Relaxed structures: P21/m NbSe3(001) on F-43m AlSb(110)

3 cells of NbSe3(001) on 4 of AlSb(110), with [010] along [1-1-1]; the film is strained by +1.8% and −0.1% in the plane and +0.0% along its normal. The learned potential PET-MAD placed the film on the substrate, for up to three pairs of terminations. DFT then relaxed up to 6 Å on each side of the interface, with the rest of the substrate held and the rest of the film rigid, and the same atoms of each slab alone.

The interface (44 Al, 18 Nb, 44 Sb and 54 Se atoms), relaxed in r2SCAN+rVV10:
160
Lattice="8.7189 6.1652 0 -8.7189 6.1652 0 0 0 50.4" pbc="T T F"
Sb -2.184 1.735 6.628
Sb 2.175 1.735 6.628
Sb -2.184 7.9 6.628
Sb 2.175 7.9 6.628
Al -0.007 0.486 7.439
Al -4.366 6.652 7.439
Al -0.007 6.652 7.439
Al 4.353 6.652 7.439
Al -2.177 3.056 8.956
Al 2.182 3.056 8.956
Al -2.177 9.221 8.956
Al 2.182 9.221 8.956
Sb -4.357 4.606 9.095
Sb 0.002 4.606 9.095
Sb 4.361 4.606 9.095
Sb 0.002 10.772 9.095
Sb -2.178 1.57 11.209
Sb 2.181 1.571 11.209
Sb -2.178 7.736 11.209
Sb 2.181 7.736 11.209
Al -0.001 0.02 11.254
Al -4.36 6.186 11.254
Al -0.001 6.186 11.254
Al 4.359 6.186 11.254
Al -2.18 3.083 13.411
Al 2.18 3.083 13.411
Sb -4.359 4.624 13.411
Sb 0 4.624 13.411
Sb 4.359 4.624 13.411
Al -2.18 9.248 13.411
Al 2.18 9.248 13.411
Sb 0 10.789 13.411
Al 0 0 15.591
Sb -2.18 1.541 15.591
Sb 2.18 1.541 15.591
Al -4.359 6.165 15.591
Al 0 6.165 15.591
Al 4.359 6.165 15.591
Sb -2.18 7.706 15.591
Sb 2.18 7.707 15.591
Al -2.18 3.083 17.771
Al 2.18 3.083 17.771
Sb -4.359 4.624 17.771
Sb 0 4.624 17.771
Sb 4.359 4.624 17.771
Al -2.18 9.248 17.771
Al 2.18 9.248 17.771
Sb 0 10.789 17.771
Al 0 0 19.951
Sb -2.18 1.541 19.951
Sb 2.18 1.541 19.951
Al -4.359 6.165 19.951
Al 0 6.165 19.951
Al 4.359 6.165 19.951
Sb -2.18 7.706 19.951
Sb 2.18 7.707 19.951
Al -2.18 3.083 22.13
Al 2.18 3.083 22.13
Sb -4.359 4.624 22.13
Sb 0 4.624 22.13
Sb 4.359 4.624 22.13
Al -2.18 9.248 22.13
Al 2.18 9.248 22.13
Sb 0 10.789 22.13
Al -4.347 6.165 24.314
Al -0.035 6.164 24.301
Al 4.352 6.191 24.274
Sb -6.565 7.646 24.257
Sb 2.138 7.691 24.273
Sb 6.549 7.683 24.273
Sb -2.182 7.749 24.37
Al -0.031 12.269 24.387
Al 2.149 3.158 26.3
Al -2.215 3.033 26.45
Sb -4.436 4.5 26.389
Sb 4.356 4.591 26.423
Sb -0.057 4.597 26.459
Al 2.075 9.176 26.472
Al -2.158 9.29 26.599
Sb -0.001 10.868 26.725
Al 4.233 6.577 28.112
Sb -6.412 7.705 28.377
Al -4.384 5.937 28.597
Al 0.072 6.129 28.626
Sb -2.239 7.476 28.603
Sb -2.277 1.662 28.715
Sb 2.073 7.861 28.748
Al 0.012 0.296 28.88
Se 2.728 2.933 30.568
Se -4.629 4.815 30.703
Se -0.098 5.181 30.864
Se -7.917 6.509 31.344
Se -2.737 7.643 31.259
Se -1.958 2.565 31.543
Se 6.449 5.255 31.563
Se 3.621 7.423 31.608
Se 0.741 9.372 31.575
Nb -5.229 7.035 32.144
Nb 0.524 2.947 32.193
Nb -2.402 5.168 32.22
Nb -0.293 11.129 33.331
Nb 5.597 7.042 33.367
Nb 2.556 8.994 33.383
Se 2.529 2.7 33.743
Se 5.854 4.406 33.783
Se 3.005 6.436 33.835
Se 0.008 8.514 33.841
Se -0.394 4.76 33.884
Se -3.358 6.825 33.906
Se -3.63 3.412 34.042
Se -6.451 5.391 33.999
Se -0.63 1.329 34.111
Se 5.544 7.028 36.08
Se 2.638 9.083 36.08
Se -0.268 11.138 36.08
Se 1.905 1.863 36.381
Se -1.002 3.919 36.381
Se 2.427 5.721 36.369
Se -3.908 5.974 36.381
Se -0.479 7.776 36.369
Se -3.386 9.831 36.369
Nb -0.671 1.315 36.838
Nb -3.577 3.37 36.838
Nb -6.483 5.425 36.838
Nb 4.371 5.381 38.126
Nb 1.465 7.436 38.126
Nb -1.441 9.491 38.126
Se 1.285 0.987 38.605
Se -1.621 3.042 38.605
Se -4.527 5.097 38.605
Se 6.907 5.885 38.754
Se 4.001 7.94 38.754
Se 1.095 9.995 38.754
Se 1.936 5.041 39.17
Se -0.971 7.096 39.17
Se -3.877 9.151 39.17
Se 4.48 5.548 40.991
Se 1.574 7.604 40.991
Se -1.332 9.659 40.991
Se -1.069 0.771 41.225
Se -3.975 2.826 41.225
Se -6.882 4.881 41.225
Se 2.367 2.561 41.473
Se -0.539 4.616 41.473
Se -3.445 6.671 41.473
Nb 2.039 5.181 41.889
Nb -0.867 7.236 41.889
Nb -3.773 9.291 41.889
Nb 5.558 7.068 42.849
Nb 2.651 9.123 42.849
Nb -0.255 11.178 42.849
Se 2.913 3.326 43.604
Se 0.007 5.381 43.604
Se -2.899 7.436 43.604
Se -0.691 1.316 43.652
Se -3.597 3.371 43.652
Se -6.503 5.426 43.652
Se 6.06 4.691 43.869
Se 3.154 6.746 43.869
Se 0.248 8.801 43.869

The strained slab of P21/m NbSe3(001) alone (18 Nb and 54 Se atoms), relaxed in r2SCAN+rVV10:
72
Lattice="8.7189 6.1652 0 -8.7189 6.1652 0 0 0 26.88" pbc="T T F"
Se 2.648 2.972 6.901
Se -0.258 5.027 6.901
Se -3.164 7.082 6.9
Se -2.07 2.467 7.493
Se -4.976 4.522 7.493
Se -7.883 6.577 7.493
Se 6.474 5.302 7.621
Se 3.568 7.357 7.621
Se 0.662 9.412 7.621
Nb 0.449 2.947 8.254
Nb -2.457 5.002 8.254
Nb -5.363 7.057 8.254
Nb 5.506 7.016 9.388
Nb 2.6 9.071 9.388
Nb -0.306 11.126 9.388
Se 5.83 4.394 9.787
Se 2.923 6.449 9.787
Se 0.017 8.504 9.786
Se 2.417 2.646 9.991
Se -0.49 4.701 9.991
Se -3.396 6.756 9.991
Se -0.722 1.29 10.199
Se -3.629 3.345 10.199
Se -6.535 5.4 10.199
Se 5.474 6.978 12.158
Se 2.568 9.033 12.158
Se -0.338 11.088 12.158
Se 2.357 5.67 12.447
Se -0.549 7.725 12.447
Se -3.455 9.78 12.447
Se 1.835 1.813 12.458
Se -1.071 3.868 12.458
Se -3.978 5.923 12.458
Nb -0.74 1.264 12.915
Nb -3.647 3.319 12.915
Nb -6.553 5.374 12.915
Nb 4.301 5.331 14.203
Nb 1.395 7.386 14.203
Nb -1.511 9.441 14.203
Se 1.215 0.936 14.682
Se -1.691 2.991 14.682
Se -4.597 5.046 14.682
Se 6.838 5.835 14.831
Se 3.931 7.89 14.831
Se 1.025 9.945 14.831
Se 1.866 4.991 15.247
Se -1.04 7.046 15.247
Se -3.947 9.101 15.247
Se 4.411 5.498 17.069
Se 1.504 7.553 17.069
Se -1.402 9.608 17.069
Se 7.58 6.885 17.302
Se 4.674 8.941 17.302
Se 1.767 10.996 17.302
Se 2.297 2.511 17.55
Se -0.609 4.566 17.55
Se -3.515 6.621 17.55
Nb 1.969 5.13 17.967
Nb -0.937 7.185 17.967
Nb -3.843 9.24 17.967
Nb 5.488 7.018 18.926
Nb 2.582 9.073 18.926
Nb -0.325 11.128 18.926
Se -0.76 1.265 19.729
Se -3.667 3.32 19.729
Se 2.844 3.276 19.681
Se -0.063 5.33 19.681
Se -6.573 5.375 19.729
Se -2.969 7.386 19.681
Se 5.991 4.64 19.946
Se 3.084 6.696 19.946
Se 0.178 8.751 19.946

The interface (44 Al, 18 Nb, 44 Sb and 54 Se atoms), relaxed in r2SCAN+rVV10:
160
Lattice="8.7189 6.1652 0 -8.7189 6.1652 0 0 0 51.2" pbc="T T F"
Sb -2.184 1.735 6.704
Sb 2.175 1.735 6.704
Sb -2.184 7.9 6.704
Sb 2.175 7.9 6.704
Al -0.007 0.486 7.514
Al -4.366 6.652 7.514
Al -0.007 6.652 7.514
Al 4.353 6.652 7.514
Al -2.177 3.056 9.032
Al 2.182 3.056 9.032
Al -2.177 9.221 9.032
Al 2.182 9.221 9.032
Sb -4.357 4.606 9.171
Sb 0.002 4.606 9.171
Sb 4.361 4.606 9.171
Sb 0.002 10.772 9.171
Al -0.001 0.02 11.33
Sb -2.178 1.57 11.285
Sb 2.181 1.571 11.285
Al -4.36 6.186 11.33
Al -0.001 6.186 11.33
Al 4.359 6.186 11.33
Sb -2.178 7.736 11.285
Sb 2.181 7.736 11.285
Al -2.18 3.083 13.487
Al 2.18 3.083 13.487
Sb -4.359 4.624 13.487
Sb 0 4.624 13.487
Sb 4.359 4.624 13.487
Al -2.18 9.248 13.487
Al 2.18 9.248 13.487
Sb 0 10.789 13.487
Al 0 0 15.667
Sb -2.18 1.541 15.667
Sb 2.18 1.541 15.667
Al -4.359 6.165 15.667
Al 0 6.165 15.667
Al 4.359 6.165 15.667
Sb -2.18 7.706 15.667
Sb 2.18 7.707 15.667
Al -2.18 3.083 17.847
Al 2.18 3.083 17.847
Sb -4.359 4.624 17.847
Sb 0 4.624 17.847
Sb 4.359 4.624 17.847
Al -2.18 9.248 17.847
Al 2.18 9.248 17.847
Sb 0 10.789 17.847
Al 0 0 20.026
Sb -2.18 1.541 20.026
Sb 2.18 1.541 20.026
Al -4.359 6.165 20.026
Al 0 6.165 20.026
Al 4.359 6.165 20.026
Sb -2.18 7.706 20.026
Sb 2.18 7.707 20.026
Al -2.18 3.083 22.206
Al 2.18 3.083 22.206
Sb -4.359 4.624 22.206
Sb 0 4.624 22.206
Sb 4.359 4.624 22.206
Al -2.18 9.248 22.206
Al 2.18 9.248 22.206
Sb 0 10.789 22.206
Al -0.001 6.217 24.34
Al 4.376 6.195 24.343
Sb -6.534 7.652 24.331
Sb -2.18 1.578 24.396
Al 8.692 6.155 24.402
Sb -2.205 7.705 24.388
Sb 2.201 7.729 24.384
Al -4.35 6.116 24.461
Al 2.209 3.191 26.355
Sb -0.031 4.592 26.46
Sb 4.378 4.676 26.513
Al -2.192 9.276 26.55
Al -2.214 3.062 26.628
Al 2.209 9.21 26.609
Sb 0.023 10.739 26.557
Sb -4.366 4.667 26.771
Al 0.143 6.502 28.229
Sb 2.036 1.545 28.401
Al 4.367 6.299 28.637
Sb -2.155 1.598 28.814
Sb -2.123 7.743 28.768
Al -0.107 12.239 28.754
Al -4.44 6.421 28.906
Sb 2.236 7.872 28.906
Se 5.009 4.553 30.229
Se 1.748 2.942 30.585
Se 0.376 11.034 30.806
Se -5.073 6.498 31.423
Se -2.21 8.527 31.569
Se -1.55 1.395 31.703
Se -1.921 5.094 31.79
Se 1.023 7.142 31.827
Se 3.787 9.237 31.776
Nb 4.047 2.985 32.134
Nb 1.106 0.966 32.325
Nb 6.684 4.887 32.274
Nb -4.019 5.005 33.458
Nb -1.149 7 33.504
Nb 1.749 9.111 33.489
Se 1.84 2.871 33.684
Se 4.656 4.929 33.705
Se 7.765 6.731 33.914
Se 4.332 8.576 33.942
Se -1.464 4.388 33.963
Se -6.559 5.448 34.118
Se 1.396 6.519 34.054
Se -0.748 9.558 34.101
Se -3.626 7.503 34.234
Se -3.964 4.874 36.2
Se -1.057 6.929 36.2
Se 1.849 8.984 36.2
Se -6.024 7.773 36.618
Se -3.118 9.828 36.618
Se -0.212 11.883 36.618
Se -0.4 2.87 36.767
Se 2.507 4.925 36.767
Se 5.413 6.98 36.767
Nb -6.399 5.209 37.246
Nb -3.492 7.264 37.246
Nb -0.586 9.319 37.246
Nb -1.353 1.142 38.535
Nb 1.553 3.197 38.535
Nb 4.459 5.252 38.535
Se -1.023 3.746 38.985
Se -4.455 5.558 39.007
Se 1.883 5.801 38.985
Se -1.549 7.613 39.007
Se 4.789 7.856 38.985
Se 1.357 9.668 39.007
Se -7.566 6.862 39.297
Se -4.66 8.917 39.297
Se -1.754 10.972 39.297
Se -1.37 1.179 41.253
Se 1.536 3.234 41.253
Se 4.442 5.289 41.253
Se -1.625 4.612 41.441
Se 1.282 6.667 41.441
Se 4.188 8.722 41.441
Se -5.022 6.346 41.662
Se -2.116 8.401 41.662
Se 0.79 10.456 41.662
Nb -7.602 6.906 42.052
Nb -4.695 8.961 42.052
Nb -1.789 11.016 42.052
Nb -2.551 2.843 43.157
Nb 0.355 4.898 43.157
Nb 3.262 6.953 43.157
Se -5.657 7.243 43.819
Se -2.751 9.298 43.819
Se 0.155 11.353 43.819
Se -0.034 2.361 43.938
Se 2.872 4.416 43.938
Se 5.778 6.471 43.938
Se -1.809 4.881 44.546
Se 1.097 6.936 44.546
Se 4.003 8.991 44.546

The strained slab of P21/m NbSe3(001) alone (18 Nb and 54 Se atoms), relaxed in r2SCAN+rVV10:
72
Lattice="8.7189 6.1652 0 -8.7189 6.1652 0 0 0 28" pbc="T T F"
Se 4.802 4.838 7.049
Se -5.155 6.654 7.911
Se 0.59 10.718 7.914
Se -1.381 1.217 8.006
Se 1.559 3.291 8.006
Se -2.184 8.558 7.96
Se -2.003 5.216 8.181
Se 0.916 7.26 8.179
Se 3.753 9.403 8.163
Nb 4.124 3.037 8.742
Nb 6.721 4.878 8.737
Nb -7.56 6.904 8.8
Nb -4.046 5.086 9.878
Nb -1.118 7.061 9.909
Nb 1.699 9.15 9.88
Se 1.95 2.765 10.343
Se -1.482 4.431 10.306
Se 1.479 6.515 10.307
Se 7.701 6.833 10.342
Se 4.304 8.618 10.277
Se 4.797 4.84 10.383
Se -3.582 7.508 10.738
Se -0.734 9.526 10.743
Se -6.521 5.438 10.761
Se -3.961 4.905 12.606
Se -1.055 6.96 12.606
Se 1.851 9.015 12.606
Se -6.022 7.804 13.024
Se -3.115 9.859 13.024
Se -0.209 11.914 13.024
Se -0.397 2.901 13.173
Se 2.509 4.956 13.173
Se 5.415 7.011 13.173
Nb -6.396 5.24 13.652
Nb -3.49 7.295 13.652
Nb -0.583 9.35 13.652
Nb -1.351 1.173 14.941
Nb 1.555 3.228 14.941
Nb 4.462 5.283 14.941
Se -1.021 3.777 15.391
Se -4.453 5.589 15.413
Se 1.886 5.832 15.391
Se -1.547 7.644 15.413
Se 4.792 7.887 15.391
Se 1.36 9.699 15.413
Se -7.564 6.893 15.703
Se -4.658 8.948 15.703
Se -1.751 11.003 15.703
Se -1.368 1.21 17.659
Se 1.539 3.265 17.659
Se 4.445 5.32 17.659
Se -1.622 4.643 17.847
Se 1.284 6.698 17.847
Se 4.191 8.753 17.847
Se -5.02 6.377 18.068
Se -2.114 8.432 18.068
Se 0.793 10.487 18.068
Nb -7.599 6.937 18.459
Nb -4.693 8.992 18.459
Nb -1.786 11.047 18.459
Nb -2.548 2.874 19.564
Nb 0.358 4.929 19.564
Nb 3.264 6.984 19.564
Se -5.655 7.274 20.225
Se -2.748 9.329 20.225
Se 0.158 11.384 20.225
Se -0.032 2.392 20.344
Se 2.875 4.447 20.344
Se 5.781 6.502 20.344
Se -1.807 4.912 20.952
Se 1.1 6.967 20.952
Se 4.006 9.022 20.952
